Relaxed structures from a DFT study of interstitial N at the perfect 60° dislocation in Si (Fd-3m)

They can include metastable forms and reference structures, such as a clean host or a free molecule. Learned potentials proposed many of the starting structures, and made any amorphous part.

The defect in the dipole's cell (NSi576, charge -1), relaxed in r2SCAN:
577
Lattice="18.2425 -18.9558 -1.0481 21.6862 18.9558 0.6063 0 0 15.3992" pbc="T T T"
Si 17.611 -2.757 -0.051
Si 23.731 -0.358 -0.123
Si 25.831 0.544 -0.075
Si 19.823 -16.189 0.004
Si 22.108 -15.386 0.019
Si 15.466 -3.599 0.012
Si 22.057 -3.535 -0.009
Si 24.236 -2.686 0.039
Si 15.46 -15.433 0.051
Si 15.627 -13.083 0.123
Si 22.277 -13.014 0.07
Si 17.836 -12.245 0.082
Si 24.549 -12.242 0.113
Si 17.889 -9.886 0.103
Si 24.605 -9.84 0.113
Si 20.101 -9.071 0.083
Si 13.494 -6.847 0.142
Si 20.054 -6.709 0.053
Si 26.868 -6.589 0.137
Si 15.633 -5.954 0.088
Si 22.264 -5.894 0.058
Si 11.297 -3.185 0.14
Si 13.528 -9.168 0.167
Si 26.857 -9.029 0.172
Si 11.33 -9.911 0.327
Si 29.158 -5.824 0.278
Si 29.294 -3.426 0.328
Si 10.889 -0.937 0.331
Si 31.65 -2.672 0.424
Si 9.129 -6.154 0.472
Si 38.805 -0.417 0.508
Si 32.253 -0.336 0.451
Si 34.518 0.392 0.518
Si 6.916 -6.803 0.589
Si 9.144 -3.866 0.582
Si 4.999 -2.744 0.749
Si 34.921 2.729 0.704
Si 30.765 3.786 0.863
Si 33.004 6.735 0.86
Si 5.439 -0.406 0.965
Si 7.712 0.316 1.036
Si 1.153 0.422 0.968
Si 30.791 6.079 0.97
Si 8.396 2.63 1.135
Si 28.599 9.844 1.116
Si 29.057 0.681 1.171
Si 28.644 2.971 1.165
Si 10.833 3.301 1.347
Si 10.837 5.758 1.304
Si 26.46 6.745 1.262
Si 13.095 9.061 1.334
Si 26.412 9.079 1.268
Si 24.313 13.066 1.339
Si 17.67 5.917 1.438
Si 24.284 5.955 1.389
Si 13.093 6.639 1.37
Si 19.88 6.717 1.43
Si 19.838 9.078 1.401
Si 15.352 9.861 1.385
Si 22.05 9.883 1.369
Si 22.105 12.241 1.391
Si 15.413 12.252 1.389
Si 17.683 13.023 1.418
Si 24.469 15.419 1.412
Si 15.609 2.729 1.503
Si 22.283 2.772 1.545
Si 17.815 3.553 1.521
Si 24.431 3.614 1.477
Si 17.863 15.39 1.47
Si 20.14 16.194 1.474
Si 13.962 -0.456 1.682
Si 16.098 0.392 1.674
Si 20.487 -0.399 1.755
Si 27.116 -0.329 1.816
Si 22.646 0.434 1.781
Si 18.749 -15.393 1.938
Si 18.734 -3.563 1.896
Si 14.367 -2.808 1.932
Si 20.908 -2.744 1.896
Si 16.51 -16.232 1.957
Si 18.925 -13.033 1.997
Si 21.164 -12.227 1.996
Si 21.219 -9.859 2.008
Si 16.79 -9.1 2.034
Si 23.456 -9.065 2.029
Si 16.736 -6.745 2.012
Si 23.418 -6.686 1.995
Si 18.92 -5.922 1.972
Si 25.652 -5.873 2.04
Si 12.36 -3.916 2.045
Si 25.533 -3.496 1.952
Si 27.785 -2.636 2.029
Si 14.564 -12.274 2.058
Si 14.605 -9.935 2.088
Si 27.977 -9.897 2.122
Si 12.432 -6.2 2.119
Si 30.271 -6.668 2.205
Si 10.231 -9.182 2.29
Si 32.554 -5.899 2.275
Si 32.725 -3.517 2.337
Si 31.175 0.648 2.296
Si 10.228 -6.879 2.357
Si 35.043 -2.767 2.372
Si 35.519 -0.43 2.441
Si 5.872 -5.972 2.536
Si 8.128 -2.955 2.541
Si 37.782 0.384 2.454
Si 5.945 -3.644 2.638
Si 31.722 2.9 2.741
Si 33.93 3.589 2.656
Si 10.841 -0.904 2.775
Si 34.043 5.923 2.759
Si 2.197 -0.389 2.893
Si 4.483 0.415 2.933
Si 29.711 6.798 2.943
Si 8.565 -0.67 2.956
Si 4.951 2.755 2.992
Si 29.694 9.104 3.014
Si 7.295 3.48 3.061
Si 7.417 5.875 3.096
Si 27.671 3.615 3.231
Si 27.562 5.962 3.169
Si 9.705 6.62 3.204
Si 25.324 9.907 3.188
Si 25.357 12.24 3.238
Si 12.136 2.631 3.328
Si 14.279 5.881 3.317
Si 16.514 6.695 3.35
Si 23.183 6.741 3.311
Si 16.486 9.073 3.318
Si 23.139 9.09 3.286
Si 11.983 9.878 3.261
Si 18.724 9.865 3.326
Si 18.787 12.232 3.339
Si 21.025 13.037 3.326
Si 25.546 2.788 3.398
Si 14.382 3.498 3.391
Si 21.155 3.573 3.448
Si 20.999 5.929 3.36
Si 21.208 15.396 3.388
Si 23.448 16.228 3.363
Si 12.674 0.309 3.508
Si 18.974 2.758 3.468
Si 17.195 -0.419 3.647
Si 19.35 0.411 3.648
Si 23.884 -0.389 3.706
Si 26.048 0.475 3.73
Si 22.102 -3.545 3.828
Si 17.619 -2.762 3.81
Si 19.818 -16.189 3.854
Si 15.459 -15.432 3.893
Si 22.1 -15.384 3.869
Si 22.269 -13.017 3.921
Si 17.835 -12.249 3.932
Si 20.098 -9.078 3.933
Si 20.048 -6.713 3.904
Si 15.637 -5.957 3.943
Si 22.26 -5.912 3.909
Si 15.476 -3.601 3.86
Si 11.218 -3.005 3.853
Si 24.321 -2.732 3.854
Si 15.625 -13.078 3.964
Si 24.542 -12.251 3.964
Si 17.886 -9.888 3.953
Si 24.592 -9.858 3.965
Si 13.54 -9.19 4.047
Si 26.849 -9.059 4.03
Si 13.511 -6.879 4.046
Si 26.842 -6.636 3.99
Si 29.082 -3.314 4.02
Si 29.102 -5.764 4.065
Si 11.334 -9.917 4.184
Si 31.531 -2.657 4.208
Si 32.092 -0.327 4.229
Si 9.138 -6.106 4.31
Si 34.423 0.401 4.334
Si 6.926 -6.769 4.431
Si 9.134 -3.805 4.406
Si 38.819 -0.424 4.366
Si 34.917 2.73 4.55
Si 5.029 -2.746 4.612
Si 30.791 3.767 4.747
Si 33.008 6.73 4.721
Si 1.143 0.423 4.816
Si 30.794 6.067 4.838
Si 5.541 -0.418 4.854
Si 7.882 0.295 4.973
Si 8.427 2.636 4.995
Si 28.602 9.876 4.962
Si 26.439 6.813 5.064
Si 26.403 9.132 5.087
Si 28.701 2.95 5.249
Si 10.847 3.31 5.206
Si 10.841 5.762 5.16
Si 24.293 5.942 5.221
Si 13.098 6.631 5.23
Si 13.1 9.047 5.199
Si 19.839 9.08 5.248
Si 15.355 9.853 5.242
Si 22.05 9.891 5.215
Si 15.417 12.241 5.249
Si 22.109 12.247 5.239
Si 24.321 13.064 5.186
Si 15.593 2.73 5.348
Si 24.442 3.588 5.313
Si 17.664 5.914 5.286
Si 19.875 6.718 5.278
Si 17.688 13.015 5.274
Si 17.876 15.379 5.332
Si 24.49 15.419 5.266
Si 20.148 16.189 5.329
Si 22.291 2.761 5.376
Si 17.806 3.548 5.367
Si 13.822 -0.5 5.504
Si 15.983 0.382 5.508
Si 20.53 -0.406 5.575
Si 22.691 0.417 5.571
Si 18.757 -3.565 5.744
Si 20.941 -2.751 5.735
Si 27.228 -0.32 5.719
Si 16.503 -16.229 5.806
Si 18.746 -15.396 5.791
Si 18.922 -13.035 5.85
Si 21.162 -12.23 5.85
Si 18.928 -5.923 5.826
Si 12.284 -3.745 5.809
Si 25.54 -3.493 5.822
Si 14.364 -2.809 5.769
Si 14.588 -12.279 5.915
Si 21.216 -9.861 5.862
Si 16.798 -9.094 5.887
Si 23.455 -9.07 5.883
Si 16.745 -6.739 5.866
Si 23.418 -6.69 5.851
Si 12.387 -6.07 5.936
Si 25.654 -5.875 5.897
Si 27.794 -2.634 5.908
Si 14.627 -9.953 5.95
Si 27.975 -9.899 5.978
Si 30.238 -6.605 6.02
Si 10.238 -9.154 6.133
Si 32.534 -5.874 6.107
Si 32.658 -3.486 6.142
Si 10.221 -6.851 6.198
Si 35.008 -2.758 6.196
Si 31.368 0.641 6.226
Si 35.48 -0.421 6.254
Si 37.763 0.388 6.287
Si 5.89 -5.962 6.394
Si 8.19 -2.951 6.416
Si 29.088 0.882 6.405
Si 5.989 -3.631 6.504
Si 33.989 3.615 6.521
Si 31.801 2.93 6.618
Si 34.067 5.942 6.617
Si 2.181 -0.391 6.725
Si 4.446 0.423 6.744
Si 4.949 2.757 6.835
Si 29.704 6.838 6.789
Si 8.768 -0.725 6.915
Si 7.295 3.492 6.904
Si 7.415 5.881 6.945
Si 29.699 9.138 6.858
Si 27.496 6.163 7.01
Si 25.329 9.911 7.039
Si 27.565 3.88 7.056
Si 9.704 6.621 7.057
Si 23.187 6.747 7.142
Si 23.141 9.096 7.126
Si 11.968 9.914 7.093
Si 25.369 12.247 7.089
Si 12.139 2.602 7.188
Si 25.544 2.804 7.247
Si 14.381 3.485 7.248
Si 14.28 5.866 7.173
Si 21.004 5.928 7.2
Si 16.514 6.686 7.202
Si 16.49 9.062 7.169
Si 18.727 9.858 7.177
Si 18.792 12.223 7.19
Si 21.028 13.031 7.177
Si 21.216 15.389 7.234
Si 23.447 16.223 7.206
Si 18.975 2.757 7.307
Si 21.156 3.57 7.281
Si 12.738 0.286 7.434
Si 17.196 -0.414 7.451
Si 23.81 -0.383 7.538
Si 19.366 0.41 7.459
Si 25.953 0.456 7.549
Si 17.611 -2.755 7.642
Si 19.823 -16.193 7.705
Si 22.107 -15.39 7.722
Si 15.466 -3.596 7.708
Si 22.11 -3.541 7.686
Si 24.324 -2.716 7.716
Si 15.475 -15.431 7.759
Si 15.632 -13.08 7.828
Si 22.273 -13.02 7.773
Si 24.547 -12.251 7.819
Si 17.839 -12.245 7.786
Si 17.89 -9.885 7.807
Si 24.596 -9.854 7.821
Si 20.101 -9.074 7.787
Si 13.5 -6.837 7.843
Si 20.052 -6.71 7.759
Si 26.849 -6.621 7.849
Si 15.639 -5.949 7.79
Si 22.264 -5.907 7.764
Si 11.296 -3.182 7.841
Si 13.538 -9.155 7.869
Si 26.853 -9.049 7.886
Si 29.109 -5.741 7.925
Si 29.103 -3.285 7.907
Si 11.339 -9.888 8.03
Si 10.887 -0.934 8.034
Si 31.565 -2.635 8.07
Si 32.234 -0.324 8.15
Si 9.13 -6.146 8.174
Si 38.811 -0.419 8.209
Si 34.509 0.396 8.214
Si 6.917 -6.79 8.291
Si 9.143 -3.86 8.284
Si 34.94 2.732 8.417
Si 5.003 -2.746 8.45
Si 30.784 3.835 8.575
Si 33.018 6.762 8.564
Si 5.44 -0.407 8.666
Si 7.712 0.316 8.738
Si 1.158 0.417 8.67
Si 30.802 6.122 8.679
Si 8.395 2.631 8.838
Si 28.597 9.86 8.822
Si 29.04 0.94 8.857
Si 28.61 3.193 8.98
Si 10.836 5.761 9.009
Si 26.413 6.848 8.967
Si 13.094 9.065 9.031
Si 26.387 9.155 8.965
Si 24.319 13.058 9.036
Si 10.833 3.304 9.05
Si 24.417 3.622 9.142
Si 17.673 5.915 9.136
Si 24.274 5.965 9.065
Si 13.092 6.64 9.07
Si 19.885 6.714 9.125
Si 19.843 9.076 9.098
Si 15.353 9.859 9.081
Si 22.054 9.882 9.065
Si 15.414 12.25 9.079
Si 22.109 12.24 9.089
Si 17.687 13.02 9.112
Si 24.476 15.413 9.112
Si 15.611 2.728 9.201
Si 22.274 2.777 9.22
Si 17.817 3.552 9.215
Si 17.877 15.387 9.151
Si 20.152 16.192 9.165
Si 13.962 -0.454 9.38
Si 20.505 -0.394 9.427
Si 16.098 0.392 9.372
Si 22.668 0.444 9.424
Si 27.187 -0.255 9.514
Si 18.757 -15.39 9.642
Si 18.738 -3.559 9.582
Si 14.367 -2.805 9.629
Si 20.912 -2.739 9.568
Si 16.519 -16.231 9.663
Si 18.93 -13.028 9.7
Si 21.169 -12.22 9.699
Si 21.226 -9.85 9.713
Si 16.792 -9.095 9.738
Si 23.464 -9.05 9.736
Si 16.739 -6.741 9.716
Si 23.433 -6.666 9.705
Si 18.923 -5.918 9.676
Si 12.361 -3.911 9.745
Si 25.562 -3.449 9.691
Si 14.568 -12.266 9.76
Si 14.609 -9.929 9.791
Si 27.979 -9.885 9.833
Si 12.435 -6.194 9.82
Si 25.669 -5.837 9.752
Si 27.824 -2.564 9.799
Si 30.259 -6.61 9.862
Si 32.554 -5.883 9.95
Si 10.235 -9.168 9.993
Si 32.733 -3.503 9.961
Si 35.05 -2.762 10.032
Si 31.166 0.71 9.962
Si 10.231 -6.868 10.06
Si 35.515 -0.425 10.134
Si 5.872 -5.97 10.242
Si 8.128 -2.954 10.245
Si 37.781 0.387 10.151
Si 5.944 -3.642 10.343
Si 33.938 3.607 10.356
Si 10.842 -0.902 10.479
Si 31.732 2.934 10.452
Si 34.048 5.935 10.461
Si 2.2 -0.394 10.595
Si 4.485 0.414 10.635
Si 8.566 -0.669 10.658
Si 4.953 2.755 10.696
Si 29.706 6.825 10.652
Si 29.699 9.125 10.719
Si 7.297 3.482 10.765
Si 7.42 5.879 10.803
Si 27.515 6.108 10.866
Si 9.707 6.627 10.911
Si 11.977 9.914 10.937
Si 25.316 9.921 10.912
Si 12.14 2.631 11.028
Si 27.621 3.816 10.99
Si 14.283 5.881 11.014
Si 16.519 6.694 11.049
Si 23.182 6.74 11.004
Si 16.489 9.072 11.015
Si 23.137 9.089 10.984
Si 18.728 9.862 11.024
Si 18.789 12.229 11.036
Si 25.354 12.25 10.951
Si 21.029 13.033 11.025
Si 25.529 2.886 11.071
Si 14.387 3.498 11.09
Si 21.152 3.571 11.139
Si 20.999 5.927 11.057
Si 21.21 15.393 11.085
Si 23.451 16.221 11.065
Si 12.677 0.31 11.209
Si 18.973 2.757 11.162
Si 17.203 -0.42 11.338
Si 19.362 0.412 11.331
Si 23.876 -0.311 11.36
Si 26.038 0.599 11.387
Si 22.072 -3.516 11.513
Si 17.619 -2.764 11.501
Si 24.254 -2.654 11.52
Si 19.824 -16.185 11.556
Si 15.46 -15.429 11.595
Si 22.105 -15.376 11.572
Si 22.278 -13.005 11.623
Si 17.839 -12.243 11.633
Si 20.106 -9.064 11.636
Si 20.062 -6.698 11.608
Si 15.631 -5.963 11.644
Si 22.274 -5.877 11.612
Si 15.476 -3.605 11.555
Si 11.22 -3.004 11.556
Si 15.627 -13.076 11.666
Si 24.55 -12.231 11.668
Si 17.893 -9.881 11.656
Si 24.609 -9.829 11.671
Si 13.525 -9.204 11.747
Si 26.862 -9.014 11.741
Si 13.505 -6.89 11.747
Si 26.875 -6.568 11.703
Si 29.296 -3.3 11.711
Si 29.15 -5.737 11.766
Si 11.318 -9.944 11.883
Si 31.653 -2.651 11.865
Si 32.077 -0.295 11.907
Si 9.138 -6.104 12.013
Si 34.414 0.413 12.022
Si 6.926 -6.768 12.136
Si 9.137 -3.804 12.109
Si 38.817 -0.424 12.063
Si 34.916 2.736 12.246
Si 5.025 -2.747 12.316
Si 30.633 3.679 12.422
Si 32.97 6.695 12.415
Si 1.143 0.426 12.514
Si 30.758 5.992 12.525
Si 5.541 -0.419 12.556
Si 7.882 0.295 12.675
Si 8.43 2.635 12.697
Si 28.578 2.646 12.743
Si 28.601 9.878 12.669
Si 26.433 6.833 12.811
Si 26.399 9.146 12.817
Si 10.85 3.31 12.906
Si 10.845 5.764 12.86
Si 24.285 5.96 12.925
Si 13.098 6.643 12.92
Si 13.098 9.066 12.881
Si 15.355 9.861 12.933
Si 22.051 9.883 12.919
Si 22.107 12.242 12.942
Si 15.414 12.252 12.935
Si 24.32 13.06 12.901
Si 15.599 2.729 13.049
Si 24.417 3.613 13.009
Si 17.668 5.913 12.987
Si 19.88 6.714 12.98
Si 19.839 9.077 12.951
Si 17.686 13.018 12.965
Si 17.866 15.383 13.014
Si 24.485 15.416 12.976
Si 20.141 16.189 13.021
Si 22.274 2.776 13.08
Si 17.812 3.546 13.069
Si 13.829 -0.502 13.203
Si 15.993 0.38 13.206
Si 20.525 -0.393 13.269
Si 22.683 0.44 13.262
Si 18.743 -3.563 13.441
Si 20.917 -2.739 13.429
Si 26.88 -0.288 13.437
Si 16.508 -16.222 13.504
Si 18.753 -15.384 13.49
Si 18.936 -13.018 13.548
Si 21.181 -12.199 13.549
Si 23.494 -6.574 13.55
Si 18.924 -5.922 13.524
Si 12.287 -3.751 13.508
Si 25.486 -3.182 13.507
Si 14.368 -2.813 13.468
Si 14.568 -12.296 13.612
Si 14.617 -9.967 13.648
Si 21.249 -9.818 13.56
Si 16.789 -9.1 13.585
Si 23.495 -8.99 13.582
Si 16.741 -6.744 13.564
Si 12.382 -6.078 13.635
Si 25.752 -5.655 13.592
N 26.866 -2.087 13.553
Si 27.983 -9.889 13.674
Si 30.261 -6.613 13.725
Si 10.229 -9.172 13.83
Si 32.551 -5.873 13.807
Si 32.697 -3.485 13.847
Si 28.591 -2.392 13.762
Si 10.218 -6.865 13.897
Si 35.028 -2.753 13.896
Si 35.477 -0.413 13.945
Si 31.309 0.6 13.928
Si 37.762 0.393 13.982
Si 5.888 -5.963 14.097
Si 8.189 -2.952 14.118
Si 5.988 -3.632 14.207
Si 29.103 -0.038 14.231
Si 33.928 3.578 14.205
Si 31.717 2.897 14.284
Si 34.043 5.911 14.308
Si 2.177 -0.388 14.424
Si 4.444 0.426 14.443
Si 4.952 2.76 14.535
Si 29.697 6.801 14.476
Si 8.769 -0.726 14.615
Si 7.297 3.495 14.602
Si 27.625 3.707 14.627
Si 7.42 5.886 14.643
Si 29.694 9.107 14.554
Si 27.527 6.021 14.691
Si 9.708 6.628 14.755
Si 23.142 9.09 14.837
Si 11.98 9.914 14.789
Si 25.332 9.9 14.77
Si 25.37 12.239 14.806
Si 12.142 2.6 14.887
Si 14.383 3.488 14.945
Si 14.279 5.873 14.867
Si 21.004 5.927 14.91
Si 16.514 6.69 14.9
Si 23.19 6.74 14.859
Si 16.485 9.068 14.866
Si 18.723 9.861 14.876
Si 18.784 12.227 14.889
Si 21.022 13.031 14.877
Si 21.2 15.39 14.935
Si 23.434 16.227 14.908
Si 18.977 2.757 15.016
Si 25.519 2.853 14.951
Si 21.159 3.57 14.998
Si 12.743 0.283 15.131
Si 17.2 -0.414 15.155
Si 19.371 0.411 15.166
